Relaxed crystal structures

BN (F-43m), relaxed in HSE06:
{"group": "F-43m", "cell": {"a": 3.596}, "sites": [["B", "4a", 0, 0, 0], ["N", "4c", 0.25, 0.25, 0.25]]}

GaN (F-43m), relaxed in HSE06:
{"group": "F-43m", "cell": {"a": 4.498}, "sites": [["Ga", "4a", 0, 0, 0], ["N", "4c", 0.25, 0.25, 0.25]]}

RuC (F-43m), relaxed in HSE06:
{"group": "F-43m", "cell": {"a": 4.501}, "sites": [["Ru", "4a", 0, 0, 0], ["C", "4c", 0.25, 0.25, 0.25]]}

BeSe (P63/mmc), relaxed in HSE06:
{"group": "P6_3/mmc", "cell": {"a": 3.497, "c": 5.514}, "sites": [["Be", "2a", 0, 0, 0], ["Se", "2c", "1/3", "2/3", 0.25]]}

BeSe (P63mc), relaxed in HSE06:
{"group": "P6_3mc", "cell": {"a": 3.638, "c": 11.913}, "sites": [["Be", "2a", 0, 0, 0], ["Be", "2b", "1/3", "2/3", 0.2497], ["Se", "2a", 0, 0, 0.1869], ["Se", "2b", "1/3", "2/3", 0.4375]]}
